Relaxed structures from a DFT study of CCHC adsorbed on Ru(0001) precovered with 3.9 CN per nm²

They can include metastable forms and reference structures, such as a clean host or a free molecule. Learned potentials proposed many of the starting structures, and made any amorphous part.

A slab (C7HN4Ru64), relaxed in rev-vdW-DF2 with the first 32 atoms held:
76
Lattice="10.8425 0 0 -5.4212 9.3898 0 0 0 22.5" pbc="T T F"
Ru 0 1.565 6
Ru 2.711 1.565 6
Ru 5.421 1.565 6
Ru 8.132 1.565 6
Ru -1.355 3.912 6
Ru 1.355 3.912 6
Ru 4.066 3.912 6
Ru 6.777 3.912 6
Ru -2.711 6.26 6
Ru 0 6.26 6
Ru 2.711 6.26 6
Ru 5.421 6.26 6
Ru -4.066 8.607 6
Ru -1.355 8.607 6
Ru 1.355 8.607 6
Ru 4.066 8.607 6
Ru 1.355 0.783 8.138
Ru 4.066 0.783 8.138
Ru 6.777 0.783 8.138
Ru 9.487 0.783 8.138
Ru 0 3.13 8.138
Ru 2.711 3.13 8.138
Ru 5.421 3.13 8.138
Ru 8.132 3.13 8.138
Ru -1.355 5.477 8.138
Ru 1.355 5.477 8.138
Ru 4.066 5.477 8.138
Ru 6.777 5.477 8.138
Ru -2.711 7.825 8.138
Ru 0 7.825 8.138
Ru 2.711 7.825 8.138
Ru 5.421 7.825 8.138
Ru -0.017 1.57 10.236
Ru 5.42 1.589 10.24
Ru -1.354 3.917 10.245
Ru -4.076 8.583 10.25
Ru 2.731 1.567 10.253
Ru 8.123 1.559 10.255
Ru 1.372 3.896 10.279
Ru 4.063 3.903 10.309
Ru 6.781 3.901 10.27
Ru -2.718 6.258 10.263
Ru -0.002 6.267 10.269
Ru 2.728 6.262 10.282
Ru 5.443 6.278 10.26
Ru -1.353 8.6 10.282
Ru 1.356 8.61 10.26
Ru 4.081 8.585 10.303
Ru 1.285 0.802 12.278
Ru 9.472 0.777 12.304
Ru -0.059 3.099 12.323
Ru 5.484 3.097 12.327
Ru 8.123 3.085 12.34
Ru 1.333 5.425 12.322
Ru 6.784 5.422 12.336
Ru 4.096 0.761 12.371
Ru 6.739 0.825 12.372
Ru -1.365 5.508 12.368
Ru 4.054 5.47 12.429
Ru -2.631 7.804 12.396
Ru -0.007 7.802 12.362
Ru 2.692 7.83 12.364
Ru 2.678 3.107 12.546
Ru 5.423 7.848 12.567
C 2.732 1.364 13.659
C -3.884 8.701 13.665
C -1.403 4.157 13.816
C 5.484 6.303 13.85
C 1.339 8.899 13.833
C 2.846 4.867 13.867
N -1.392 2.995 14.238
N 1.334 7.765 14.308
C 1.752 0.564 14.368
N 1.845 4.357 14.36
N 6.144 5.485 14.481
H 1.114 0.942 15.174

A slab (C7HN4Ru64), relaxed in rev-vdW-DF2 with the first 32 atoms held:
76
Lattice="10.8425 0 0 -5.4212 9.3898 0 0 0 22.5" pbc="T T F"
Ru 0 1.565 6
Ru 2.711 1.565 6
Ru 5.421 1.565 6
Ru 8.132 1.565 6
Ru -1.355 3.912 6
Ru 1.355 3.912 6
Ru 4.066 3.912 6
Ru 6.777 3.912 6
Ru -2.711 6.26 6
Ru 0 6.26 6
Ru 2.711 6.26 6
Ru 5.421 6.26 6
Ru -4.066 8.607 6
Ru -1.355 8.607 6
Ru 1.355 8.607 6
Ru 4.066 8.607 6
Ru 1.355 0.783 8.138
Ru 4.066 0.783 8.138
Ru 6.777 0.783 8.138
Ru 9.487 0.783 8.138
Ru 0 3.13 8.138
Ru 2.711 3.13 8.138
Ru 5.421 3.13 8.138
Ru 8.132 3.13 8.138
Ru -1.355 5.477 8.138
Ru 1.355 5.477 8.138
Ru 4.066 5.477 8.138
Ru 6.777 5.477 8.138
Ru -2.711 7.825 8.138
Ru 0 7.825 8.138
Ru 2.711 7.825 8.138
Ru 5.421 7.825 8.138
Ru 5.424 1.576 10.243
Ru 2.74 6.276 10.22
Ru 4.062 8.589 10.225
Ru 0.037 1.566 10.253
Ru 2.724 1.561 10.263
Ru 8.124 1.587 10.267
Ru -1.369 3.896 10.267
Ru 1.371 3.912 10.271
Ru 4.062 3.925 10.254
Ru 6.792 3.89 10.297
Ru -2.711 6.255 10.276
Ru 0.016 6.255 10.275
Ru 5.428 6.276 10.292
Ru -4.084 8.589 10.303
Ru -1.348 8.596 10.271
Ru 1.367 8.594 10.277
Ru 1.377 0.814 12.324
Ru 4.07 0.783 12.332
Ru 9.553 0.802 12.279
Ru 0.012 3.134 12.338
Ru 2.718 3.082 12.348
Ru 5.384 3.115 12.341
Ru -1.369 5.398 12.34
Ru 6.748 0.751 12.363
Ru 1.375 5.508 12.358
Ru 4.038 5.477 12.358
Ru 6.818 5.458 12.36
Ru -2.715 7.836 12.351
Ru 0.037 7.82 12.383
Ru 2.671 7.798 12.381
Ru 8.128 3.095 12.457
Ru 5.413 7.82 12.585
C 8.106 1.39 13.658
C 3.895 8.7 13.679
C 4.036 4.161 13.823
C 0.261 4.833 13.843
C -1.121 8.51 13.833
C 6.336 6.843 14.023
N 4.051 3.031 14.306
N -0.702 4.228 14.303
N -2.109 9.104 14.266
C 9.076 0.571 14.366
N 6.905 5.987 14.648
H 9.701 0.949 15.183

A slab (C7HN4Ru64), relaxed in rev-vdW-DF2 with the first 32 atoms held:
76
Lattice="10.8425 0 0 -5.4212 9.3898 0 0 0 22.5" pbc="T T F"
Ru 0 1.565 6
Ru 2.711 1.565 6
Ru 5.421 1.565 6
Ru 8.132 1.565 6
Ru -1.355 3.912 6
Ru 1.355 3.912 6
Ru 4.066 3.912 6
Ru 6.777 3.912 6
Ru -2.711 6.26 6
Ru 0 6.26 6
Ru 2.711 6.26 6
Ru 5.421 6.26 6
Ru -4.066 8.607 6
Ru -1.355 8.607 6
Ru 1.355 8.607 6
Ru 4.066 8.607 6
Ru 1.355 0.783 8.138
Ru 4.066 0.783 8.138
Ru 6.777 0.783 8.138
Ru 9.487 0.783 8.138
Ru 0 3.13 8.138
Ru 2.711 3.13 8.138
Ru 5.421 3.13 8.138
Ru 8.132 3.13 8.138
Ru -1.355 5.477 8.138
Ru 1.355 5.477 8.138
Ru 4.066 5.477 8.138
Ru 6.777 5.477 8.138
Ru -2.711 7.825 8.138
Ru 0 7.825 8.138
Ru 2.711 7.825 8.138
Ru 5.421 7.825 8.138
Ru 8.134 1.531 10.234
Ru -1.322 3.916 10.233
Ru -0.002 1.596 10.293
Ru 2.712 1.564 10.264
Ru 5.413 1.584 10.255
Ru 1.344 3.916 10.269
Ru 4.101 3.914 10.309
Ru 6.749 3.928 10.257
Ru -2.704 6.246 10.283
Ru 5.428 6.243 10.274
Ru 0.002 6.258 10.277
Ru 2.712 6.26 10.263
Ru -4.067 8.618 10.263
Ru -1.347 8.605 10.267
Ru 1.356 8.59 10.258
Ru 4.079 8.606 10.251
Ru 6.764 0.729 12.308
Ru 1.371 0.79 12.312
Ru 4.039 0.764 12.327
Ru 2.703 3.109 12.344
Ru 8.155 3.054 12.263
Ru 4.059 5.485 12.332
Ru 0.033 7.816 12.322
Ru 2.71 7.788 12.331
Ru 5.404 7.816 12.33
Ru -2.727 7.89 12.322
Ru 9.471 0.762 12.364
Ru 1.37 5.528 12.377
Ru -1.33 5.516 12.504
Ru 6.771 5.547 12.487
Ru -0.017 3.092 12.572
Ru 5.411 3.145 12.583
C -1.53 3.897 13.698
C 6.918 3.938 13.666
C 5.341 1.615 13.819
C 1.513 4.204 13.825
C -2.456 6.419 13.826
C 4.042 8.822 13.832
N 3.986 7.662 14.248
N 5.526 0.477 14.262
N 1.488 3.039 14.268
C 8.1 3.462 14.366
N -3.453 6.921 14.351
H 8.076 2.665 15.116

A slab (C7HN4Ru64), relaxed in rev-vdW-DF2 with the first 32 atoms held:
76
Lattice="10.8425 0 0 -5.4212 9.3898 0 0 0 22.5" pbc="T T F"
Ru 0 1.565 6
Ru 2.711 1.565 6
Ru 5.421 1.565 6
Ru 8.132 1.565 6
Ru -1.355 3.912 6
Ru 1.355 3.912 6
Ru 4.066 3.912 6
Ru 6.777 3.912 6
Ru -2.711 6.26 6
Ru 0 6.26 6
Ru 2.711 6.26 6
Ru 5.421 6.26 6
Ru -4.066 8.607 6
Ru -1.355 8.607 6
Ru 1.355 8.607 6
Ru 4.066 8.607 6
Ru 1.355 0.783 8.138
Ru 4.066 0.783 8.138
Ru 6.777 0.783 8.138
Ru 9.487 0.783 8.138
Ru 0 3.13 8.138
Ru 2.711 3.13 8.138
Ru 5.421 3.13 8.138
Ru 8.132 3.13 8.138
Ru -1.355 5.477 8.138
Ru 1.355 5.477 8.138
Ru 4.066 5.477 8.138
Ru 6.777 5.477 8.138
Ru -2.711 7.825 8.138
Ru 0 7.825 8.138
Ru 2.711 7.825 8.138
Ru 5.421 7.825 8.138
Ru 2.742 1.582 10.231
Ru 5.425 1.572 10.235
Ru 8.135 1.549 10.257
Ru -0.022 1.594 10.258
Ru -1.339 3.892 10.275
Ru 1.342 3.906 10.284
Ru 4.084 3.928 10.253
Ru 6.782 3.897 10.276
Ru 2.714 6.248 10.271
Ru -2.709 6.265 10.286
Ru 0.002 6.264 10.269
Ru 5.429 6.263 10.268
Ru -4.061 8.567 10.261
Ru -1.36 8.612 10.278
Ru 1.349 8.611 10.272
Ru 4.089 8.606 10.288
Ru 1.435 0.815 12.25
Ru 4.106 0.781 12.302
Ru 2.748 3.121 12.317
Ru 5.41 3.089 12.345
Ru 1.34 5.439 12.347
Ru -1.336 5.466 12.348
Ru 6.796 5.471 12.345
Ru 2.762 7.817 12.332
Ru 6.756 0.784 12.361
Ru 0.024 3.093 12.44
Ru 8.116 3.15 12.362
Ru 4.074 5.514 12.368
Ru -2.709 7.845 12.428
Ru -0.033 7.846 12.38
Ru 5.395 7.793 12.414
Ru 9.465 0.726 12.467
C 0.093 1.431 13.658
C -4.143 8.694 13.652
C 4.054 4.161 13.817
C 0.024 6.519 13.841
C 7.803 0.087 13.869
C 7.69 4.221 13.984
N 4.053 3.002 14.246
C 1.045 0.568 14.344
N 0.162 5.393 14.318
N 3.319 8.814 14.313
N 7.265 5.141 14.63
H 1.701 0.933 15.142

A slab (C7HN4Ru64), relaxed in rev-vdW-DF2 with the first 32 atoms held:
76
Lattice="10.8425 0 0 -5.4212 9.3898 0 0 0 22.5" pbc="T T F"
Ru 0 1.565 6
Ru 2.711 1.565 6
Ru 5.421 1.565 6
Ru 8.132 1.565 6
Ru -1.355 3.912 6
Ru 1.355 3.912 6
Ru 4.066 3.912 6
Ru 6.777 3.912 6
Ru -2.711 6.26 6
Ru 0 6.26 6
Ru 2.711 6.26 6
Ru 5.421 6.26 6
Ru -4.066 8.607 6
Ru -1.355 8.607 6
Ru 1.355 8.607 6
Ru 4.066 8.607 6
Ru 1.355 0.783 8.138
Ru 4.066 0.783 8.138
Ru 6.777 0.783 8.138
Ru 9.487 0.783 8.138
Ru 0 3.13 8.138
Ru 2.711 3.13 8.138
Ru 5.421 3.13 8.138
Ru 8.132 3.13 8.138
Ru -1.355 5.477 8.138
Ru 1.355 5.477 8.138
Ru 4.066 5.477 8.138
Ru 6.777 5.477 8.138
Ru -2.711 7.825 8.138
Ru 0 7.825 8.138
Ru 2.711 7.825 8.138
Ru 5.421 7.825 8.138
Ru 2.732 1.588 10.242
Ru -0.025 1.571 10.251
Ru 5.437 1.561 10.267
Ru 8.133 1.577 10.258
Ru -1.334 3.897 10.267
Ru 1.333 3.886 10.3
Ru 4.081 3.91 10.252
Ru 6.777 3.902 10.261
Ru 2.716 6.245 10.276
Ru -2.708 6.273 10.267
Ru 0.009 6.266 10.289
Ru 5.442 6.256 10.271
Ru -4.053 8.571 10.255
Ru -1.362 8.583 10.281
Ru 1.349 8.6 10.262
Ru 4.075 8.599 10.276
Ru 1.412 0.83 12.27
Ru 4.078 0.835 12.332
Ru 6.835 0.841 12.343
Ru 2.717 3.166 12.347
Ru 8.085 3.174 12.346
Ru -1.361 5.502 12.344
Ru 1.357 5.464 12.328
Ru 4.073 5.503 12.347
Ru 6.786 5.465 12.322
Ru 2.761 7.783 12.33
Ru 9.456 0.741 12.397
Ru 5.458 3.107 12.364
Ru 5.369 7.795 12.382
Ru -2.732 7.799 12.526
Ru -0.005 7.8 12.499
Ru 0.011 3.101 12.587
C -4.23 8.652 13.649
C 0.03 1.345 13.675
C 1.378 8.489 13.749
C 4.314 3.812 13.814
C -1.244 3.956 13.829
C -1.417 8.667 13.844
N 3.275 4.309 14.26
N -2.32 4.398 14.254
N 2.209 9.261 14.252
C 0.986 0.511 14.364
N 4.066 0.304 14.511
H 1.647 0.859 15.166

A slab (C4N4Ru64), relaxed in rev-vdW-DF2 with the first 32 atoms held:
72
Lattice="10.8425 0 0 -5.4212 9.3898 0 0 0 22.5" pbc="T T F"
Ru 0 1.565 6
Ru 2.711 1.565 6
Ru 5.421 1.565 6
Ru 8.132 1.565 6
Ru -1.355 3.912 6
Ru 1.355 3.912 6
Ru 4.066 3.912 6
Ru 6.777 3.912 6
Ru -2.711 6.26 6
Ru 0 6.26 6
Ru 2.711 6.26 6
Ru 5.421 6.26 6
Ru -4.066 8.607 6
Ru -1.355 8.607 6
Ru 1.355 8.607 6
Ru 4.066 8.607 6
Ru 1.355 0.783 8.138
Ru 4.066 0.783 8.138
Ru 6.777 0.783 8.138
Ru 9.487 0.783 8.138
Ru 0 3.13 8.138
Ru 2.711 3.13 8.138
Ru 5.421 3.13 8.138
Ru 8.132 3.13 8.138
Ru -1.355 5.477 8.138
Ru 1.355 5.477 8.138
Ru 4.066 5.477 8.138
Ru 6.777 5.477 8.138
Ru -2.711 7.825 8.138
Ru 0 7.825 8.138
Ru 2.711 7.825 8.138
Ru 5.421 7.825 8.138
Ru 2.733 6.279 10.233
Ru 4.054 8.618 10.243
Ru 0.008 1.544 10.279
Ru 2.713 1.566 10.268
Ru 5.43 1.568 10.264
Ru 8.146 1.567 10.278
Ru -1.353 3.895 10.259
Ru 1.365 3.906 10.277
Ru 4.071 3.922 10.254
Ru 6.784 3.896 10.282
Ru -2.711 6.255 10.271
Ru 0.018 6.259 10.277
Ru 5.425 6.263 10.269
Ru -4.065 8.601 10.277
Ru -1.342 8.597 10.272
Ru 1.363 8.597 10.268
Ru 1.344 0.796 12.328
Ru 4.05 0.785 12.332
Ru 6.817 0.78 12.315
Ru 9.475 0.756 12.325
Ru 2.725 3.092 12.35
Ru 8.127 3.093 12.33
Ru -1.364 5.408 12.329
Ru 6.806 5.47 12.342
Ru -2.711 7.832 12.345
Ru 2.714 7.826 12.319
Ru -0.036 3.104 12.353
Ru 5.42 3.09 12.357
Ru 1.367 5.503 12.367
Ru 4.044 5.508 12.362
Ru 0.052 7.828 12.384
Ru 5.411 7.838 12.38
C 4.054 4.173 13.811
C 0.237 4.823 13.839
C -1.106 8.513 13.831
C 6.25 6.952 13.949
N 4.078 3.038 14.288
N -0.755 4.233 14.264
N -2.087 9.124 14.258
N 6.883 6.115 14.543
